Relaxed surfaces of AlNi3 (Pm-3m)

Miller indices refer to the conventional cell with roughly a = 3.5 Å. A slab's termination, or an adsorbate's site, needn't be the most stable one. Unless it was free, the lattice is the bulk crystal's, which may come from another functional.

A (111) slab (6 Al and 18 Ni atoms, net moment 6.2 μB), relaxed in r2SCAN+rVV10:
24
Lattice="4.9728 0 0 2.4864 4.3066 0 0 0 24.1306" pbc="T T F"
Al 4.973 2.871 6.923
Ni 1.246 0.719 7.047
Ni 3.727 0.719 7.047
Ni 2.486 2.868 7.047
Al 2.486 1.436 9.048
Ni 4.973 1.447 9.013
Ni 3.739 3.583 9.013
Ni 6.206 3.583 9.013
Al 0 0 11.037
Ni 3.732 2.155 11.053
Ni 6.213 2.155 11.053
Ni 4.973 4.304 11.053
Ni 1.241 0.716 13.078
Ni 3.732 0.716 13.078
Ni 2.486 2.874 13.078
Al 4.973 2.871 13.094
Al 2.486 1.436 15.083
Ni 4.973 1.424 15.117
Ni 3.72 3.594 15.117
Ni 6.226 3.594 15.117
Ni 2.486 0.003 17.084
Ni 1.246 2.152 17.084
Ni 3.727 2.152 17.084
Al 0 0 17.208

A (100) slab (3 Al and 9 Ni atoms, net moment 2.7 μB), relaxed in r2SCAN+rVV10 with the first 4 atoms held:
12
Lattice="3.5163 0 0 0 3.5163 0 0 0 22.7707" pbc="T T F"
Al 0 0 10.506
Ni 1.758 1.758 10.506
Ni 1.758 0 12.264
Ni 0 1.758 12.264
Al 0 0 7.03
Ni 1.758 1.758 7.062
Ni 1.758 0 8.76
Ni 0 1.758 8.76
Al 0 0 14.009
Ni 1.758 1.758 14.041
Ni 1.758 0 15.719
Ni 0 1.758 15.719

A (110) slab (10 Al and 30 Ni atoms, net moment 9.4 μB), relaxed in r2SCAN+rVV10:
40
Lattice="4.9728 0 0 0 7.0326 0 0 0 26.412" pbc="T T F"
Ni 1.217 5.274 7.184
Ni 3.756 5.274 7.184
Al 0 0.096 8.219
Al 0 3.42 8.219
Ni 2.486 0.012 8.259
Ni 2.486 3.504 8.259
Ni 1.25 1.758 9.45
Ni 3.723 1.758 9.45
Ni 1.226 5.274 9.494
Ni 3.746 5.274 9.494
Al 2.486 0.002 10.73
Ni 0 3.518 10.717
Al 2.486 3.514 10.73
Ni 0 7.031 10.717
Ni 1.239 1.758 11.956
Ni 3.733 1.758 11.956
Ni 1.245 5.274 11.965
Ni 3.728 5.274 11.965
Al 0 0 13.206
Ni 2.486 0 13.206
Al 0 3.516 13.206
Ni 2.486 3.516 13.206
Ni 1.245 1.758 14.447
Ni 3.728 1.758 14.447
Ni 1.239 5.274 14.456
Ni 3.733 5.274 14.456
Ni 0 0.002 15.695
Ni 0 3.514 15.695
Al 2.486 3.518 15.682
Al 2.486 7.031 15.682
Ni 1.226 1.758 16.917
Ni 3.746 1.758 16.917
Ni 1.25 5.274 16.962
Ni 3.723 5.274 16.962
Ni 2.486 3.528 18.153
Al 0 3.613 18.193
Al 0 6.936 18.193
Ni 2.486 7.02 18.153
Ni 1.217 1.758 19.228
Ni 3.756 1.758 19.228

A (211) slab (16 Al and 48 Ni atoms, net moment 16.2 μB), relaxed in r2SCAN+rVV10:
64
Lattice="4.9728 0 0 0 12.1808 0 0 0 25.4641" pbc="T T F"
Ni 1.233 0.05 7.123
Ni 3.74 0.05 7.123
Al 0 2.079 7.658
Ni 2.486 2.014 7.764
Al 0 8.182 7.789
Ni 2.486 8.186 7.843
Ni 1.241 10.164 8.424
Ni 3.732 10.164 8.424
Ni 1.238 4.03 8.474
Ni 3.735 4.03 8.474
Ni 0 6.096 9.091
Al 2.486 6.08 9.061
Ni 0 0 9.165
Al 2.486 12.166 9.199
Ni 1.236 2.027 9.86
Ni 3.737 2.027 9.86
Ni 1.243 8.108 9.889
Ni 3.73 8.108 9.889
Al 0 4.072 10.589
Ni 2.486 4.071 10.572
Al 0 10.139 10.574
Ni 2.486 10.15 10.591
Ni 1.242 -0.001 11.31
Ni 3.731 -0.001 11.31
Ni 1.249 6.093 11.273
Ni 3.724 6.093 11.273
Ni 0 2.031 12.007
Al 2.486 2.034 12.005
Ni 0 8.113 12.03
Al 2.486 8.128 12.037
Ni 1.248 4.059 12.724
Ni 3.725 4.059 12.724
Ni 1.239 10.151 12.74
Ni 3.734 10.151 12.74
Al 0 6.083 13.427
Ni 2.486 6.098 13.434
Ni 2.486 -0.001 13.457
Al 0 12.177 13.459
Ni 1.244 2.031 14.154
Ni 3.729 2.031 14.154
Ni 1.237 8.118 14.191
Ni 3.735 8.118 14.191
Ni 0 4.061 14.873
Al 2.486 4.072 14.89
Ni 0 10.14 14.892
Al 2.486 10.139 14.875
Ni 1.251 0.004 15.604
Ni 3.722 0.004 15.604
Ni 1.243 6.103 15.575
Ni 3.73 6.103 15.575
Al 0 2.045 16.265
Ni 2.486 2.03 16.299
Al 0 8.131 16.404
Ni 2.486 8.115 16.373
Ni 1.246 4.047 17.04
Ni 3.727 4.047 17.04
Ni 1.249 10.181 16.99
Ni 3.724 10.181 16.99
Ni 0 6.025 17.621
Ni 0 0.016 17.701
Al 2.486 6.029 17.675
Al 2.486 12.132 17.806
Ni 1.253 1.98 18.341
Ni 3.719 1.98 18.341

A (221) slab (18 Al and 54 Ni atoms, net moment 18.9 μB), relaxed in r2SCAN+rVV10:
72
Lattice="4.9728 0 0 0 14.9183 0 0 0 24.5289" pbc="T T F"
Ni 0 14.071 7.117
Al 2.486 14.074 7.082
Ni 1.256 4.476 7.691
Ni 3.717 4.476 7.691
Ni 1.246 12.041 7.665
Ni 3.727 12.041 7.665
Al 2.486 2.399 8.103
Al 0 9.952 8.093
Ni 0 2.46 8.173
Ni 2.486 9.975 8.219
Ni 1.244 0.427 8.746
Ni 3.728 0.427 8.746
Ni 1.233 7.916 8.766
Ni 3.739 7.916 8.766
Ni 0 5.827 9.276
Al 2.486 5.853 9.287
Al 0 13.279 9.4
Ni 2.486 13.268 9.393
Ni 1.258 3.715 9.905
Ni 3.714 3.715 9.905
Ni 1.235 11.185 9.933
Ni 3.738 11.185 9.933
Al 0 1.655 10.523
Ni 2.486 1.659 10.516
Ni 0 9.128 10.486
Al 2.486 9.112 10.517
Ni 1.24 7.032 11.067
Ni 3.733 7.032 11.067
Ni 1.251 14.519 11.13
Ni 3.722 14.519 11.13
Al 0 4.954 11.634
Ni 2.486 4.965 11.64
Ni 0 12.438 11.697
Al 2.486 12.431 11.708
Ni 1.243 2.901 12.264
Ni 3.73 2.901 12.264
Ni 1.243 10.36 12.264
Ni 3.73 10.36 12.264
Al 0 8.289 12.821
Ni 2.486 8.281 12.832
Ni 0 0.837 12.889
Al 2.486 0.848 12.895
Ni 1.235 6.201 13.399
Ni 3.737 6.201 13.399
Ni 1.246 13.688 13.462
Ni 3.727 13.688 13.462
Ni 0 4.143 14.013
Al 2.486 4.146 14.005
Al 0 11.608 14.012
Ni 2.486 11.592 14.043
Ni 1.228 2.086 14.624
Ni 3.745 2.086 14.624
Ni 1.252 9.535 14.596
Ni 3.721 9.535 14.596
Al 2.486 7.441 15.129
Ni 0 7.452 15.135
Al 0 14.867 15.242
Ni 2.486 14.893 15.253
Ni 1.242 5.375 15.783
Ni 3.731 5.375 15.783
Ni 1.253 12.804 15.763
Ni 3.72 12.804 15.763
Ni 0 10.745 16.31
Ni 2.486 3.341 16.356
Al 0 3.403 16.425
Al 2.486 10.768 16.436
Ni 1.231 1.325 16.838
Ni 3.742 1.325 16.838
Ni 1.24 8.679 16.864
Ni 3.732 8.679 16.864
Al 0 6.646 17.447
Ni 2.486 6.649 17.412

A (221) slab (9 Al and 27 Ni atoms, net moment 9.6 μB), relaxed in r2SCAN+rVV10 with the first 16 atoms held:
36
Lattice="4.9728 0 0 2.4864 7.4592 0 0 0 23.9428" pbc="T T F"
Ni 1.243 3.73 9.92
Ni 3.73 3.73 9.92
Ni 2.486 1.658 10.506
Al 4.973 1.658 10.506
Ni 3.73 7.045 11.092
Ni 6.216 7.045 11.092
Ni 2.486 4.973 11.678
Al 4.973 4.973 11.678
Ni 1.243 2.901 12.264
Ni 3.73 2.901 12.264
Al 2.486 0.829 12.85
Ni 4.973 0.829 12.85
Ni 3.73 6.216 13.437
Ni 6.216 6.216 13.437
Al 2.486 4.144 14.023
Ni 4.973 4.144 14.023
Ni 2.486 6.616 7.097
Al 4.973 6.616 7.058
Ni 3.733 4.576 7.647
Ni 6.213 4.576 7.647
Al 2.486 2.479 8.098
Ni 4.973 2.504 8.189
Ni 1.251 0.449 8.716
Ni 3.722 0.449 8.716
Al 2.486 5.822 9.369
Ni 4.973 5.813 9.362
Ni 1.229 2.071 14.598
Ni 3.744 2.071 14.598
Al 2.486 7.412 15.206
Ni 4.973 7.432 15.213
Ni 3.733 5.365 15.75
Ni 6.212 5.365 15.75
Ni 2.486 3.314 16.326
Al 4.973 3.372 16.414
Ni 1.232 1.298 16.817
Ni 3.74 1.298 16.817

A (211) slab (8 Al and 24 Ni atoms, net moment 8 μB), relaxed in r2SCAN+rVV10 with the first 12 atoms held:
32
Lattice="4.9728 0 0 0 6.0904 0 0 0 24.7464" pbc="T T F"
Ni 1.243 2.03 10.579
Ni 3.73 2.03 10.579
Al 0 4.06 11.297
Ni 2.486 4.06 11.297
Ni 1.243 0 12.014
Ni 3.73 0 12.014
Ni 0 2.03 12.732
Al 2.486 2.03 12.732
Ni 1.243 4.06 13.45
Ni 3.73 4.06 13.45
Al 0 0 14.168
Ni 2.486 0 14.168
Ni 0 4.111 7.119
Al 2.486 4.096 7.08
Ni 1.247 6.087 7.768
Ni 3.726 6.087 7.768
Al 0 2.027 8.366
Ni 2.486 2.022 8.389
Ni 1.242 4.039 9.167
Ni 3.731 4.039 9.167
Ni 0 0.014 9.87
Al 2.486 6.084 9.879
Ni 1.234 2.025 14.889
Ni 3.739 2.025 14.889
Ni 0 4.059 15.588
Al 2.486 4.077 15.556
Ni 1.243 0.008 16.335
Ni 3.73 0.008 16.335
Ni 2.486 2.035 16.983
Al 0 1.958 17.096
Ni 1.228 4.008 17.619
Ni 3.745 4.008 17.619
